Relaxed structures: W(110) on Al2O3(100) (β-gallia structure)

The metal film is strained to fit the substrate, and the learned potential PET-MAD placed it. DFT then relaxed the substrate's upper half and the film's two nearest planes, with the rest of the film rigid.

The substrate's slab alone (32 Al and 48 O atoms), relaxed in r2SCAN+rVV10:
80
Lattice="5.8096 5.6114 0 -5.8096 5.6114 0 0 0 29.7223" pbc="T T F"
O 0 0.238 5.529
O 0 2.686 5.5
O -2.905 5.85 5.529
O 0 5.85 5.529
O 2.905 5.85 5.529
O -2.905 8.297 5.5
O 0 8.297 5.5
O 2.905 8.297 5.5
Al -1.452 1.467 5.748
Al 1.452 1.467 5.748
Al -1.452 7.078 5.748
Al 1.453 7.078 5.748
Al -2.905 4.261 6.349
Al 0 4.261 6.349
Al 2.905 4.261 6.349
Al 0 9.873 6.349
O -4.357 4.24 7.364
O -1.453 4.24 7.364
O 1.452 4.24 7.364
O 4.357 4.24 7.364
O -1.453 1.496 7.562
O 1.452 1.496 7.562
O -1.453 7.108 7.562
O 1.452 7.108 7.562
Al 0 1.459 8.522
Al -2.905 7.07 8.522
Al 0 7.07 8.522
Al 2.905 7.07 8.522
Al -4.357 4.338 9.262
Al -1.452 4.338 9.262
Al 1.452 4.338 9.262
Al 4.357 4.338 9.262
O -2.905 5.516 9.298
O 0 5.516 9.298
O 2.905 5.516 9.298
O 0 11.127 9.298
O -2.905 2.982 9.437
O 0 2.982 9.437
O 2.905 2.982 9.437
O 0 8.594 9.437
O -1.453 4.164 11.191
O 1.452 4.164 11.191
O -1.453 9.776 11.191
O 1.452 9.776 11.191
O -1.453 1.654 11.305
O 1.452 1.654 11.305
O -1.453 7.266 11.305
O 1.452 7.266 11.305
Al -2.905 2.824 11.384
Al -0.001 2.824 11.384
Al 2.904 2.824 11.384
Al -0.001 8.435 11.384
Al -4.357 5.706 12.082
Al -1.452 5.706 12.082
Al 1.453 5.706 12.082
Al 4.358 5.706 12.082
O 0 0.058 13.048
O -2.904 5.669 13.048
O 0 5.669 13.048
O 2.905 5.669 13.048
O -2.905 2.916 13.268
O 0 2.916 13.268
O 2.904 2.916 13.268
O -0.001 8.527 13.268
Al -1.453 2.897 14.28
Al 1.452 2.897 14.28
Al -1.453 8.509 14.28
Al 1.452 8.509 14.28
Al 0 0.082 14.865
Al -2.905 5.693 14.865
Al 0 5.693 14.865
Al 2.905 5.693 14.865
O -4.357 4.475 15.118
O -1.452 4.475 15.118
O 1.452 4.475 15.118
O 4.357 4.475 15.118
O -4.357 6.919 15.093
O -1.453 6.919 15.093
O 1.452 6.919 15.093
O 4.357 6.919 15.093

The strained film alone (36 W atoms), relaxed in r2SCAN+rVV10:
36
Lattice="5.8096 5.6114 0 -5.8096 5.6114 0 0 0 29.7223" pbc="T T F"
W 0.269 0.948 17.469
W -1.668 2.819 17.469
W 1.56 3.442 17.469
W -3.604 4.689 17.469
W -0.377 5.312 17.469
W 2.851 5.936 17.469
W -2.313 7.183 17.469
W 0.914 7.806 17.469
W -1.022 9.677 17.469
W -0.065 3.13 19.605
W 3.162 3.754 19.605
W -2.002 5.001 19.605
W 1.226 5.624 19.605
W 4.453 6.248 19.605
W -3.938 6.871 19.605
W -0.711 7.495 19.605
W 2.517 8.118 19.605
W 0.58 9.989 19.605
W 0.254 0.951 21.821
W -1.682 2.821 21.821
W 1.546 3.445 21.821
W -3.619 4.692 21.821
W -0.391 5.315 21.821
W 2.837 5.939 21.821
W -2.328 7.186 21.821
W 0.9 7.809 21.821
W -1.037 9.68 21.821
W -0.068 3.133 24.057
W 3.159 3.757 24.057
W -2.005 5.004 24.057
W 1.223 5.627 24.057
W 4.45 6.251 24.057
W -3.941 6.874 24.057
W -0.714 7.497 24.057
W 2.514 8.121 24.057
W 0.577 9.992 24.057
